Relaxed structures: amorphous SiO2/HfO2 with an oxide layer of 75% Mg and 25% Sm

Each slab has the added oxide between SiO2 below and HfO2 above. Learned potentials melted, quenched and relaxed it. DFT then relaxed only its middle, for up to 12 steps.

A slab (Hf24Mg6O105Si24Sm2), relaxed in r2SCAN:
161
Lattice="10.5 0 0 0 10.5 0 0 0 28" pbc="T T F"
O 8.34 2.939 5.096
O 9.342 5.638 5.335
O 2.795 9.296 5.526
O 4.373 0.968 5.684
O 0.444 3.66 5.694
O 0.24 7.899 5.66
Si 9.357 4.074 5.782
O 2.63 5.498 5.801
O 7.881 7.636 6.057
O 5.598 9.187 6.106
O 5.832 3.13 6.224
Si 9.432 7.019 6.203
Si 4.148 9.952 6.232
O 2.979 3.093 6.301
Si 1.805 4.212 6.426
O 5.072 6.774 6.394
Si 1.552 8.604 6.399
Si 4.413 2.364 6.532
Si 7.42 2.819 6.504
Si 6.339 7.835 6.671
Si 3.541 6.37 6.849
O 8.438 3.956 7.18
O 2.469 7.542 7.264
O 0.802 9.751 7.263
O 7.462 1.465 7.438
O 9.897 6.681 7.743
O 3.784 10.035 7.824
O 1.189 4.68 7.883
O 4.423 2.023 8.121
O 3.766 5.393 8.124
O 6.7 7.83 8.248
Si 0.62 0.262 8.502
O 9.77 1.144 8.488
O 1.883 1.278 8.502
Si 3.447 0.871 8.686
Si 0.252 5.694 8.744
Si 8.202 1.289 8.892
O 1.378 6.654 9.482
Mg 4.058 4.498 9.712
Si 5.849 7.945 9.671
O 8.092 10.354 9.677
O 4.278 7.429 9.793
O 0.281 9.789 9.786
O 10.034 4.902 9.934
O 5.65 3.576 9.987
O 7.993 2.391 10.062
O 5.683 9.488 10.126
O 3.635 0.594 10.252
Si 2.729 6.95 10.337
Si 9.398 10.043 10.615
O 6.953 7.285 10.678
Si 6.945 3.431 10.8
O 7.778 4.768 11.084
O 3.131 5.574 11.116
Si 4.749 10.312 11.12
O 2.111 8.123 11.332
Si 9.352 4.935 11.394
O 8.985 8.811 11.619
O 9.732 0.668 11.712
O 5.622 0.878 11.905
Si 8.05 7.462 11.855
O 9.349 6.434 12.038
O 4.294 3.192 12.266
O 4.051 9.473 12.299
O 6.889 2.852 12.437
O 9.845 3.787 12.411
Mg 8.801 2.066 12.552
Si 2.596 8.895 12.661
Si 5.368 2.175 12.797
O 7.257 7.468 13.237
Sm 3.232 4.811 13.258
Mg 10.045 9.933 13.253
O 1.619 10.009 13.314
O 1.189 5.471 13.699
O 2.8 7.693 13.78
O 8.143 0.208 13.914
O 1.996 2.807 14.178
O 4.946 1.818 14.326
Mg 10.451 6.876 14.29
Hf 0.381 3.852 14.449
O 9.541 2.218 14.524
O 9.764 8.675 14.693
Mg 2.173 0.917 14.755
O 4.403 6.037 14.936
O 9.351 5.37 14.98
Si 3.864 7.58 14.995
Sm 7.293 8.736 14.958
O 4.861 8.846 14.982
Si 8.424 1.198 15.161
Mg 7.846 4.09 15.259
O 7.24 2.216 15.485
O 1.073 0.049 16.278
Hf 5.264 2.102 16.301
O 6.161 4.162 16.337
O 0.9 4.252 16.429
O 6.213 0.136 16.515
O 8.786 0.254 16.458
O 0.658 7.278 16.499
O 3.278 7.687 16.542
O 8.546 7.506 16.695
O 3.684 0.634 16.772
O 5.887 7.437 16.82
Hf 10.12 9.081 16.759
O 3.787 3.669 16.971
O 8.762 3.978 16.965
Hf 4.877 5.544 17.012
Hf 9.884 5.657 17.057
Hf 4.83 9.283 17.137
Hf 2.083 0.269 18.037
Hf 2.095 4.035 18.05
Hf 7.508 0.424 18.231
O 6.115 2.13 18.186
Hf 1.995 7.38 18.203
Hf 7.371 3.775 18.29
Hf 7.314 7.421 18.31
O 1.747 2.152 18.425
O 0.903 9.081 18.387
O 6.218 5.565 18.508
O 0.899 5.699 18.528
O 3.456 5.771 18.529
O 6.215 9.227 18.61
O 8.777 9.235 18.594
O 8.721 5.813 18.74
O 3.445 9.183 18.66
O 8.609 2.089 18.772
O 7.584 0.435 20.346
O 7.585 3.934 20.345
O 7.586 7.434 20.345
O 2.333 0.436 20.356
O 2.333 3.934 20.355
O 2.335 7.433 20.356
O 10.111 0.429 20.547
O 10.112 3.931 20.546
O 4.86 7.429 20.549
O 10.113 7.431 20.544
O 4.859 0.43 20.551
O 4.859 3.93 20.551
Hf 3.746 2.18 20.843
Hf 8.998 2.18 20.831
Hf 3.746 5.679 20.842
Hf 8.998 5.68 20.83
Hf 3.748 9.179 20.841
Hf 8.999 9.18 20.83
Hf 1.081 0.429 21.938
Hf 6.335 0.428 21.933
Hf 1.081 3.929 21.938
Hf 6.335 3.929 21.932
Hf 1.081 7.429 21.938
Hf 6.335 7.429 21.931
O 2.376 2.183 22.315
O 7.628 2.182 22.303
O 2.376 5.68 22.314
O 7.628 5.682 22.301
O 2.376 9.182 22.312
O 7.627 9.181 22.3
O 5.189 2.179 22.363
O 10.435 2.18 22.358
O 5.188 5.679 22.363
O 10.434 5.681 22.36
O 5.188 9.179 22.363
O 10.434 9.178 22.36

A slab (Hf24Mg6O105Si24Sm2), relaxed in r2SCAN:
161
Lattice="10.5 0 0 0 10.5 0 0 0 28" pbc="T T F"
O 6.88 1.986 5.101
O 9.453 3.037 5.091
O 0.9 5.006 5.195
O 8.8 5.603 5.316
O 7.811 8.13 5.336
O 8.746 0.333 5.474
O 3.539 5.602 5.492
O 6.226 5.941 5.595
Si 8.409 1.913 5.677
Si 9.922 4.499 5.711
O 1.839 7.519 5.705
O 4.389 0.881 5.754
O 4.967 3.49 5.8
Si 7.684 6.596 5.938
Si 5.539 1.998 6.024
Si 2.026 5.938 5.958
O 10.185 8.838 6.024
O 2.057 10.131 6.006
Si 4.941 5.082 6.111
Si 8.664 9.329 6.085
Si 1.22 8.806 6.448
Si 3.386 0.126 6.795
O 8.416 2.32 7.248
O 10.035 4.465 7.34
O 3.985 9.291 7.481
O 5.978 1.661 7.57
O 1.813 5.718 7.559
O 7.998 6.759 7.552
O 8.048 9.364 7.605
O 4.933 5.23 7.714
O 3.024 1.074 8.038
O 1.68 3.224 8.137
O 1.264 8.725 8.069
Si 0.859 4.606 8.254
O 5.887 7.891 8.263
Si 7.259 2.281 8.364
Si 7.469 8.053 8.404
Si 4.512 8.521 8.782
Si 2.774 2.361 8.924
O 6.752 3.737 8.878
Si 5.254 4.285 8.957
O 4.181 3.118 9.11
O 3.634 7.351 9.478
Si 0.712 9.233 9.508
O 10.004 10.34 9.532
O 8.029 1.72 9.634
O 0.237 4.754 9.75
O 7.741 7.497 9.929
O 4.886 9.598 10.002
O 0.061 7.852 10.093
O 2.196 1.949 10.336
O 5.102 5.207 10.291
Si 8.746 0.481 10.394
O 7.436 9.978 10.354
O 1.957 9.677 10.465
O 2.489 5.242 10.563
Si 3.776 6.18 10.581
Si 6.006 9.97 11.136
Si 1.023 4.871 11.165
Si 7.452 7.444 11.503
Si 10.431 7.632 11.674
O 9.128 0.833 11.874
Si 2.144 2.223 11.926
O 0.348 6.096 12.014
O 6.255 8.511 11.985
O 1.129 3.527 12.056
O 4.125 6.495 12.089
Si 1.957 9.802 12.126
O 5.759 0.629 12.207
O 8.89 7.836 12.218
O 7.104 6.082 12.285
Mg 5.458 5.038 12.415
O 0.736 8.762 12.444
O 1.544 0.832 12.548
O 3.595 2.509 12.512
O 3.3 9.384 12.906
Mg 4.607 7.987 13.076
Mg 8.561 1.095 13.608
Hf 5.083 1.945 13.795
O 5.21 3.99 14.019
Sm 8.622 6.328 14.219
O 10.129 4.861 14.523
O 7.017 1.716 14.635
O 2.643 5.048 14.943
O 4.544 7.309 14.869
O 1.274 8.712 14.855
O 4.019 1.007 15.135
O 9.388 0.662 15.323
O 7.212 5.32 15.51
O 8.72 8.249 15.533
Sm 3.239 9.242 15.488
Hf 4.421 5.347 15.566
Hf 0.937 4.926 15.9
Hf 0.007 9.585 15.948
Hf 7.877 1.489 16.532
Mg 2.998 1.982 16.627
O 0.742 6.729 16.712
O 4.345 3.551 16.829
O 1.673 10.46 16.796
O 1.411 3.166 16.888
O 6.879 10.314 17.065
O 6.375 6.977 17.167
O 6.961 3.16 17.255
O 9.538 4.384 17.32
Hf 7.84 8.378 17.322
Hf 7.66 5.123 17.373
O 3.818 6.071 17.423
O 9.633 9.215 17.819
O 9.276 1.725 17.987
O 4.084 8.954 18.035
O 8.737 6.76 18.209
O 4.016 1.256 18.264
Hf 5.32 3.141 18.476
Hf 0.214 3.177 18.469
Hf 4.97 7.066 18.544
Hf 0.244 6.937 18.577
Mg 2.416 10.249 18.631
Hf 5.473 10.377 18.62
Mg 10.098 0.221 18.904
O 6.183 5.03 18.979
O 1.193 1.435 19.148
O 0.999 5.088 19.103
O 1.34 8.553 19.15
O 6.524 8.635 19.124
O 6.462 1.556 19.157
O 5.177 3.312 20.748
O 10.426 3.308 20.74
O 5.177 6.813 20.747
O 10.425 6.811 20.74
O 5.178 10.315 20.747
O 10.427 10.312 20.744
O 2.457 3.314 20.935
O 7.706 3.315 20.941
O 2.456 6.812 20.94
O 7.706 6.816 20.947
O 2.458 10.311 20.938
O 7.707 10.317 20.942
Hf 1.342 1.562 21.221
Hf 6.592 1.565 21.231
Hf 1.344 5.061 21.222
Hf 6.594 5.065 21.232
Hf 1.344 8.562 21.223
Hf 6.595 8.566 21.23
Hf 3.928 3.312 22.331
Hf 9.182 3.312 22.328
Hf 3.93 6.811 22.332
Hf 9.184 6.812 22.331
Hf 3.93 10.312 22.33
Hf 9.181 10.314 22.33
O 2.785 1.565 22.747
O 5.228 1.562 22.707
O 10.48 1.563 22.7
O 5.228 5.064 22.706
O 10.48 5.06 22.697
O 5.228 8.562 22.703
O 10.48 8.557 22.699
O 8.036 1.566 22.755
O 2.785 5.062 22.752
O 8.038 5.063 22.758
O 2.786 8.563 22.753
O 8.038 8.569 22.757

A slab (Hf24Mg6O105Si24Sm2), relaxed in r2SCAN:
161
Lattice="10.5 0 0 0 10.5 0 0 0 29" pbc="T T F"
O 8.882 0.385 5.279
O 0.942 1.291 5.372
O 3.593 0.827 5.506
O 0.524 9.231 5.502
O 6.196 0.616 5.591
O 0.556 6.672 5.733
Si 10.387 0.167 5.859
O 2.601 3.229 6.014
Si 7.65 1.052 6.125
Si 2.325 1.642 6.115
O 7.774 2.646 6.072
O 9.667 4.363 6.23
O 2.803 8.039 6.238
O 5.389 7.23 6.421
Si 1.197 8.036 6.354
Si 4.857 0.524 6.49
O 7.023 5.058 6.495
O 4.294 5.002 6.826
Si 0.125 5.529 6.8
Si 8.195 3.984 6.851
Si 5.708 5.776 7.083
Si 4.173 8.086 7.099
Si 2.924 4.26 7.229
O 4.696 9.592 7.191
O 10.269 0.291 7.469
O 1.544 5.079 7.46
O 7.701 0.554 7.677
O 2.305 1.253 7.718
O 4.858 1.587 7.748
O 9.619 6.216 7.894
O 0.794 8.129 7.952
O 8.339 3.732 8.448
O 8.791 8.791 8.374
Si 8.999 10.402 8.379
Si 3.509 1.893 8.625
O 3.242 3.494 8.634
O 3.883 7.493 8.592
Si 9.894 7.629 8.63
O 5.988 5.991 8.67
Si 4.958 6.846 9.646
O 0.924 2.919 9.744
Sm 6.551 3.179 9.802
Mg 9.797 3.849 9.8
O 9.198 0.359 9.892
O 3.252 1.629 10.21
O 10.047 7.308 10.197
O 5.762 7.909 10.532
O 6.739 1.176 10.602
O 4.197 5.845 10.615
Si 1.993 2.633 10.863
Si 8.287 1.125 11.005
O 8.725 2.692 11.002
O 6.735 4.73 11.182
O 1.767 6.426 11.271
O 10.144 4.911 11.421
O 2.843 3.913 11.471
Si 0.137 6.443 11.472
Si 3.013 5.499 11.657
O 1.279 2.117 12.24
Si 5.913 8.067 12.154
O 7.08 9.142 12.359
O 8.707 0.582 12.477
Mg 9.96 3.157 12.497
Si 6.698 5.115 12.718
O 10.307 7.19 12.846
O 4.548 8.553 12.835
O 6.385 6.698 12.875
O 3.453 5.834 13.202
Si 7.94 9.999 13.398
O 5.527 4.264 13.499
O 8.058 4.771 13.507
Mg 2.367 1.924 13.823
Si 4.247 4.863 14.285
O 8.944 9.093 14.283
O 2.988 0.186 14.394
O 9.615 2.594 14.383
O 6.914 0.258 14.459
Hf 3.482 8.858 14.456
O 3.159 3.682 14.605
Hf 10.392 7.432 14.82
O 10.279 5.442 15.148
O 1.838 7.839 15.068
Hf 8.536 4.173 15.31
O 1.196 1.775 15.486
O 4.737 5.714 15.598
O 7.331 2.598 15.74
Si 6.552 1.205 15.771
Si 10.114 1.87 15.784
O 5.002 1.589 16.124
Sm 1.508 4.22 16.054
Mg 8.361 9.397 16.088
O 4.398 9.006 16.183
Mg 2.646 0.644 16.335
O 9.442 0.618 16.526
O 9.505 7.875 16.601
O 9.883 3.217 16.792
O 7.811 5.121 16.918
O 7.033 0.147 16.984
Mg 2.708 7.763 17.221
O 6.949 7.868 17.166
O 1.974 5.902 17.321
O 1.942 9.627 17.34
O 2.661 2.421 17.438
Hf 5.833 6.009 17.355
Hf 4.613 2.442 17.962
O 5.426 4.203 17.977
Hf 5.526 9.254 17.958
O 4.572 7.414 18.269
Hf 8.601 7.65 18.495
O 4.992 0.586 18.587
Hf 8.656 0.602 18.676
Hf 8.722 4.346 18.707
O 9.861 6.135 18.792
O 9.746 9.285 18.848
O 0.077 1.117 19.031
O 7.746 2.453 19.096
Hf 1.245 9.665 19.133
Hf 1.587 2.461 19.221
O 0.209 3.936 19.196
O 2.847 4.179 19.242
Hf 1.367 5.757 19.179
O 7.258 5.977 19.159
O 1.873 7.725 19.208
O 7.277 9.434 19.185
O 2.6 0.696 19.378
O 4.952 2.478 20.226
O 4.935 9.308 20.284
O 4.925 5.92 20.481
Hf 3.98 0.597 20.844
O 8.394 0.635 20.811
O 8.397 4.251 20.796
O 8.418 7.679 20.807
Hf 3.954 7.628 20.928
O 2.545 2.465 21.026
Hf 3.991 4.208 20.96
O 2.487 5.95 20.971
O 2.524 9.385 20.983
Hf 6.906 2.422 21.205
Hf 6.905 5.926 21.204
Hf 6.906 9.423 21.208
O 6.016 0.673 21.83
O 6.017 4.173 21.823
O 6.015 7.673 21.831
O 10.491 2.413 21.861
O 10.49 5.919 21.864
O 10.49 9.417 21.873
Hf 9.428 0.671 22.577
Hf 9.429 4.171 22.564
Hf 9.428 7.671 22.573
O 3.07 4.173 22.749
O 3.068 0.669 22.75
Hf 1.741 2.418 22.797
Hf 1.742 5.92 22.799
O 3.072 7.671 22.761
Hf 1.743 9.417 22.803
O 8.214 2.421 22.924
O 8.212 5.915 22.92
O 8.211 9.417 22.93
O 0.702 0.671 23.646
O 0.703 4.166 23.637
O 0.701 7.666 23.645

A slab (Hf24Mg6O105Si24Sm2), relaxed in r2SCAN:
161
Lattice="10.5 0 0 0 10.5 0 0 0 28" pbc="T T F"
O 8.595 2.858 5.134
O 0.786 3.398 5.311
O 10.207 0.818 5.399
O 5.875 2.416 5.456
O 2.65 5.409 5.473
O 3.262 2.797 5.609
Si 10.053 2.413 5.737
O 3.583 8.041 5.683
O 1.741 9.798 5.675
O 4.184 0.282 5.895
Si 7.246 3.088 6.036
Si 2.167 3.931 6.014
Si 4.482 1.883 6.14
O 9.866 8.601 6.093
O 5.073 6.066 6.247
Si 0.245 10.005 6.209
O 7.181 4.684 6.318
Si 3.532 6.531 6.287
O 7.477 7.368 6.284
Si 3.209 9.513 6.27
Si 6.567 6.095 6.821
Si 8.673 8.107 7.117
O 10.048 2.59 7.347
O 7.49 2.323 7.445
O 2.063 4.099 7.648
O 4.572 2.184 7.729
O 2.935 6.519 7.807
O 0.291 10.341 7.799
O 3.147 9.309 7.872
O 8.343 9.506 7.911
Si 8.811 2.454 8.367
O 6.499 6.269 8.442
O 8.938 7.068 8.386
Si 2.335 5.307 8.719
Si 9.527 10.202 8.809
Si 4.857 1.493 9.221
O 8.921 3.857 9.154
O 9.012 1.162 9.3
O 0.775 5.517 9.339
Si 3.262 9.562 9.447
O 6.017 0.336 9.547
Si 7.71 6.874 9.453
O 3.474 0.694 9.647
O 3.357 4.816 9.822
Si 9.873 4.882 9.996
O 4.542 8.777 10.049
O 5.121 2.808 10.133
O 1.974 8.929 10.143
O 9.9 9.337 10.102
O 7.084 8.226 10.162
O 8.673 5.968 10.47
Si 5.966 9.42 10.47
Si 4.218 3.944 10.89
Si 0.74 9.496 11.027
O 10.457 3.976 11.221
Mg 1.5 2.422 11.289
O 1.027 0.538 11.36
O 5.163 5.038 11.635
O 3.213 3.214 11.894
O 5.967 9.809 12.054
O 0.567 8.707 12.42
O 1.073 2.479 13.14
Mg 10.222 7.106 13.076
Si 5.145 5.418 13.226
O 8.585 2.51 13.283
Hf 10.215 3.859 13.295
O 8.844 5.455 13.274
O 3.558 9.867 13.334
O 5.153 1.472 13.425
Si 5.113 10.372 13.369
O 0.998 5.584 13.475
O 6.326 6.518 13.451
Mg 6.615 2.686 13.681
O 3.706 6.128 13.685
Sm 1.159 0.285 13.753
Mg 3.525 2.716 13.962
O 5.3 4.052 14.039
Si 7.831 6.41 14.119
O 8.681 7.793 14.136
Si 2.322 5.535 14.431
O 9.357 0.293 14.686
Si 8.936 1.849 14.783
O 5.687 9.734 14.823
O 2.501 4.095 15.08
Sm 3.568 8.468 15.099
O 10.093 2.937 15.245
O 2.353 1.569 15.32
O 1.546 9.367 15.441
O 7.478 2.202 15.464
O 2.099 6.697 15.539
O 7.604 5.849 15.607
Mg 9.055 8.953 15.639
Hf 1.45 2.66 16.629
O 5.157 7.78 16.826
O 5.189 1.274 16.867
Hf 6.03 9.835 16.917
O 10.462 1.061 16.955
O 10.355 8.103 16.959
O 0.496 4.688 17.123
O 7.617 8.499 17.074
O 5.806 4.551 17.202
O 3.714 9.719 17.166
Hf 6.625 2.635 17.255
Hf 6.75 6.487 17.259
Hf 1.254 9.863 17.342
Hf 1.216 6.601 17.399
O 7.523 0.658 17.755
O 3.133 3.164 17.8
O 3.083 6.09 18.102
O 2.076 1.006 18.183
O 8.272 3.105 18.229
O 8.258 6.131 18.439
O 2.046 8.295 18.367
Hf 3.975 1.137 18.476
Hf 9.328 1.195 18.577
Hf 4.294 4.573 18.561
Hf 9.61 4.585 18.615
Hf 4.01 8.027 18.565
Mg 9.245 7.991 18.667
O 5.269 9.796 19.002
O 10.279 9.881 18.988
O 5.375 2.727 19.065
O 0.115 2.809 19.095
O 0.193 6.322 19.134
O 5.424 6.425 19.057
O 4.133 1.075 20.712
O 9.383 1.08 20.706
O 4.129 4.578 20.709
O 9.377 4.58 20.707
O 4.131 8.078 20.712
O 9.38 8.072 20.709
O 1.408 1.073 20.908
O 6.66 1.075 20.899
O 1.406 4.575 20.912
O 6.656 4.574 20.9
O 1.408 8.068 20.911
O 6.658 8.075 20.9
Hf 0.294 2.824 21.193
Hf 5.542 2.824 21.19
Hf 0.292 6.321 21.199
Hf 5.542 6.324 21.189
Hf 0.295 9.822 21.193
Hf 5.542 9.825 21.194
Hf 2.879 1.072 22.297
Hf 8.129 1.075 22.289
Hf 2.88 4.572 22.298
Hf 8.126 4.574 22.291
Hf 2.88 8.071 22.299
Hf 8.127 8.073 22.291
O 1.731 2.823 22.724
O 4.173 2.823 22.663
O 6.979 2.824 22.717
O 9.421 2.826 22.662
O 1.733 6.322 22.73
O 4.176 6.324 22.666
O 6.98 6.325 22.715
O 9.421 6.323 22.671
O 1.731 9.82 22.722
O 4.173 9.826 22.669
O 6.981 9.825 22.717
O 9.421 9.827 22.66

A slab (Hf24Mg6O105Si24Sm2), relaxed in r2SCAN:
161
Lattice="10.5 0 0 0 10.5 0 0 0 28" pbc="T T F"
O 2.804 2.815 5.047
O 8.186 3.61 5.028
O 5.684 2.677 5.194
O 4.209 0.537 5.258
O 9.304 6.249 5.285
O 7.726 0.898 5.412
O 0.268 4.088 5.368
O 0.856 7.983 5.47
Si 4.201 2.12 5.62
Si 7.235 2.443 5.703
Si 9.264 4.665 5.702
O 8.827 8.846 5.711
O 6.186 9.282 5.691
O 3.549 8.567 5.778
Si 1.425 3.113 5.939
Si 9.853 7.605 6.021
Si 4.667 9.713 6.079
Si 7.643 9.903 6.104
O 0.707 1.694 6.333
Si 2.077 8.446 6.453
O 1.689 9.894 7.058
O 4.124 2.274 7.226
O 7.365 2.613 7.325
O 1.978 3.761 7.324
O 8.797 4.752 7.256
Si 0.971 0.713 7.615
O 10.065 7.369 7.647
O 2.145 7.383 7.686
O 4.688 10.034 7.667
O 7.71 10.076 7.715
Si 2.926 2.761 8.193
Si 7.881 3.848 8.243
O 10.11 0.345 8.378
O 1.993 1.491 8.623
O 6.601 4.723 8.682
Si 0.854 7.152 8.651
Si 8.676 10.378 8.979
Si 4.884 0.008 9.16
O 0.604 5.692 9.38
O 5.992 1.024 9.533
O 3.563 3.381 9.539
O 8.722 3.494 9.513
O 8.43 9.03 9.818
O 0.85 8.207 9.928
O 8.618 1.089 10.085
Si 6.372 5.289 10.193
O 4.004 9.748 10.178
O 7.343 6.597 10.334
O 4.774 5.578 10.36
Si 9.426 2.493 10.543
O 0.451 3.076 10.454
Si 0.708 4.734 10.743
Si 3.724 4.413 10.818
Si 7.976 7.954 10.947
Mg 6.75 2.057 11.042
O 2.258 4.965 11.149
O 6.774 4.12 11.215
Si 0.398 8.322 11.49
O 9.407 7.723 11.719
O 8.776 2.517 12.006
O 10.267 5.039 12.001
O 6.877 8.542 11.962
O 0.47 9.882 12.034
O 5.26 1.427 12.177
O 4.226 3.766 12.2
Sm 4.798 9.731 12.34
O 1.342 7.489 12.558
Mg 7.763 4.334 12.893
O 4.077 7.585 12.942
Si 4.887 2.64 13.176
Si 2.65 7.893 13.506
O 2.603 9.63 13.522
Si 1.125 10.36 13.471
Mg 9.885 2.236 13.598
O 1.147 1.438 13.717
O 6.368 3.043 13.756
O 7.98 6.127 13.866
Hf 6.873 8.045 14.063
Sm 10.207 5.693 14.205
O 5.885 9.662 14.213
O 3.8 2.316 14.323
O 8.96 3.707 14.399
O 8.852 0.904 14.738
O 0.333 9.628 14.719
O 8.519 8.655 14.937
O 2.232 7.535 15.02
Si 9.318 9.966 15.344
Hf 7.525 2.561 15.421
O 1.035 3.905 15.49
O 6.071 7.166 15.623
Hf 2.339 2.393 15.652
Mg 7.595 5.896 15.93
O 6.651 4.219 16.082
O 1.834 0.526 16.385
O 6.222 1.44 16.431
Hf 2.32 9.05 16.403
O 9.51 5.735 16.49
O 4.205 9.392 16.9
O 3.729 3.168 16.995
O 9.452 10.059 16.968
O 9.042 2.645 17.077
O 4.007 6.166 17.231
Hf 0.007 4.261 17.374
Hf 5.316 4.535 17.517
Hf 5.41 7.686 17.471
Mg 0.079 1.042 17.565
Hf 5.436 0.418 17.848
O 1.236 2.52 17.79
O 6.705 6.178 17.943
O 1.804 8.012 17.921
O 6.685 9.195 17.918
O 1.551 4.915 18.497
O 6.42 3.529 18.737
Hf 2.8 6.494 18.825
Hf 8.401 9.743 18.832
Hf 8.074 2.613 18.918
Hf 2.86 2.963 18.865
O 6.996 0.87 19.044
Mg 8.366 6.225 18.989
O 4.073 1.297 19.074
O 9.307 4.402 19.149
O 9.562 0.952 19.276
O 4.043 4.57 19.301
O 4.368 7.773 19.276
O 9.19 8.002 19.279
O 2.951 6.254 20.95
O 2.946 2.748 20.951
O 8.197 2.756 20.954
O 8.199 6.253 20.955
O 2.949 9.76 20.954
O 8.2 9.753 20.954
O 0.224 2.754 21.15
O 5.475 2.751 21.148
O 0.227 6.252 21.144
O 5.479 9.754 21.145
O 5.477 6.254 21.151
O 0.226 9.753 21.152
Hf 4.36 1.002 21.438
Hf 9.612 1.003 21.438
Hf 4.364 4.503 21.434
Hf 9.611 4.503 21.438
Hf 4.365 8.005 21.436
Hf 9.613 8.002 21.438
Hf 1.698 2.752 22.537
Hf 6.945 2.752 22.538
Hf 1.699 6.251 22.533
Hf 6.949 6.252 22.541
Hf 1.699 9.753 22.539
Hf 6.948 9.753 22.538
O 2.991 1.004 22.913
O 8.24 1.005 22.909
O 2.993 4.502 22.904
O 8.242 4.505 22.913
O 2.993 8.005 22.905
O 8.243 8.003 22.911
O 0.55 1.004 22.965
O 5.799 1.002 22.964
O 0.552 4.505 22.963
O 5.801 4.503 22.962
O 0.552 8 22.964
O 5.801 8.006 22.966

A slab (Hf24Mg6O105Si24Sm2), relaxed in r2SCAN:
161
Lattice="10.5 0 0 0 10.5 0 0 0 28" pbc="T T F"
O 7.322 1.73 5.02
O 6.641 9.567 5.099
O 9.236 10.458 5.128
O 0.609 8.67 5.245
O 7.77 4.581 5.337
O 7.495 7.1 5.286
O 1.306 0.767 5.488
Si 7.697 0.242 5.572
O 10.034 6.24 5.551
O 2.22 6.694 5.745
O 4.83 7.526 5.687
Si 6.352 8.117 5.832
Si 0.179 10.134 5.783
Si 7.357 3.101 5.926
Si 8.454 5.959 5.928
O 3.028 2.708 5.958
O 4.219 4.967 6.048
Si 0.727 7.261 6.045
Si 3.73 6.478 6.312
O 5.844 3.1 6.543
Si 1.938 1.7 6.66
Si 4.263 3.494 6.715
O 8.655 2.882 6.855
O 7.672 0.173 7.206
O 6.643 8.289 7.414
O 0.143 10.117 7.413
O 0.671 2.4 7.461
O 8.443 6.073 7.561
O 0.541 7.594 7.646
O 2.887 0.908 7.747
O 3.634 6.554 7.909
Si 9.725 2.888 8.042
Si 7.491 9.409 8.215
O 3.903 3.24 8.307
Si 0.024 8.908 8.494
O 10.012 4.357 8.677
O 8.913 8.855 8.768
Si 3.385 1.864 9.024
Si 8.802 5.438 9.014
O 9.442 1.993 9.353
Si 3.499 6.519 9.487
O 4.631 1.035 9.632
O 6.804 9.985 9.554
O 7.471 4.888 9.708
O 2.01 6.978 9.843
O 0.762 9.16 9.934
O 4.547 7.659 10.031
O 2.313 2.35 10.127
O 9.599 6.406 10.056
O 3.771 5.199 10.356
Si 5.769 0.33 10.5
Mg 0.418 2.739 10.606
Mg 8.566 1.074 10.77
Si 1.487 8.047 10.899
O 6.753 1.288 11.329
O 0.768 4.639 11.322
Sm 5.932 5.151 11.276
Si 10.268 5.909 11.479
Si 4.468 8.301 11.533
O 5.086 9.778 11.521
O 4.74 3.219 11.779
Hf 2.885 3.833 11.829
O 2.795 8.544 11.816
O 10.035 1.462 11.929
O 0.528 7.305 11.953
O 9.007 5.631 12.444
O 5.209 7.237 12.472
O 1.704 2.502 12.787
Mg 6.111 2.336 12.902
O 6.971 4.101 12.951
Si 0.543 1.481 13.189
O 3.288 4.832 13.461
Si 8.274 4.798 13.638
O 1.142 10.476 13.607
Mg 2.443 9.053 13.816
O 4.239 9.314 14.322
O 6.726 1.352 14.443
O 9.162 3.721 14.371
Mg 5.404 7.704 14.401
O 10.404 1.575 14.687
O 7.66 5.91 14.674
O 4.184 2.195 15
O 0.34 6.154 14.953
Hf 3.895 4.163 15.222
O 1.083 8.744 15.227
Si 0.369 10.372 15.199
Hf 5.436 0.129 15.35
O 6.638 8.927 15.3
Mg 0.267 4.287 15.421
O 5.152 5.902 15.37
O 9.296 9.988 15.357
O 2.088 3.652 15.851
Si 6.675 5.647 15.943
Sm 8.409 1.96 15.955
Si 0.628 7.316 15.97
O 1.119 0.497 16.558
O 6.707 4.163 16.587
Hf 8.133 8.959 16.691
Hf 2.853 1.991 16.8
O 4.046 0.299 16.907
O 7.031 6.888 16.94
O 6.739 0.305 16.98
O 9.825 3.551 16.968
O 9.899 7.766 17.011
O 1.744 6.903 17.096
O 4.248 3.412 17.361
O 9.073 0.232 17.839
O 7.692 2.462 18.513
Hf 0.518 0.264 18.633
O 2.354 1.423 18.644
Hf 5.926 3.651 18.551
O 7.566 8.796 18.663
O 2.142 9.194 18.707
Hf 9.38 3.808 18.795
Hf 0.84 7.379 18.795
Hf 3.718 10.352 18.847
Hf 7.218 0.427 18.913
O 7.779 5.125 18.947
Hf 6.818 6.842 18.972
O 5.265 5.524 19.223
O 5.326 1.687 19.258
O 10.449 5.561 19.274
O 5.103 9.053 19.346
O 10.27 2.015 19.375
O 10.277 8.969 19.388
O 1.199 0.207 20.963
O 6.448 0.207 20.953
O 1.198 3.705 20.96
O 6.446 3.71 20.953
O 1.2 7.211 20.959
O 6.448 7.207 20.951
O 3.921 0.211 21.145
O 3.917 3.708 21.145
O 9.17 7.211 21.147
O 9.174 0.208 21.153
O 9.172 3.709 21.152
O 3.922 7.208 21.152
Hf 5.037 1.96 21.432
Hf 10.289 1.959 21.444
Hf 5.035 5.457 21.434
Hf 10.285 5.461 21.438
Hf 5.037 8.96 21.432
Hf 10.289 8.958 21.443
Hf 2.455 0.207 22.544
Hf 7.701 0.207 22.539
Hf 2.451 3.706 22.542
Hf 7.698 3.708 22.539
Hf 2.451 7.208 22.543
Hf 7.698 7.208 22.538
O 1.156 1.959 22.92
O 6.405 1.961 22.906
O 1.153 5.462 22.911
O 6.401 5.459 22.91
O 1.159 8.957 22.918
O 6.405 8.959 22.907
O 3.6 1.958 22.961
O 8.846 1.958 22.965
O 3.595 5.454 22.963
O 8.843 5.461 22.962
O 3.601 8.961 22.962
O 8.847 8.956 22.966
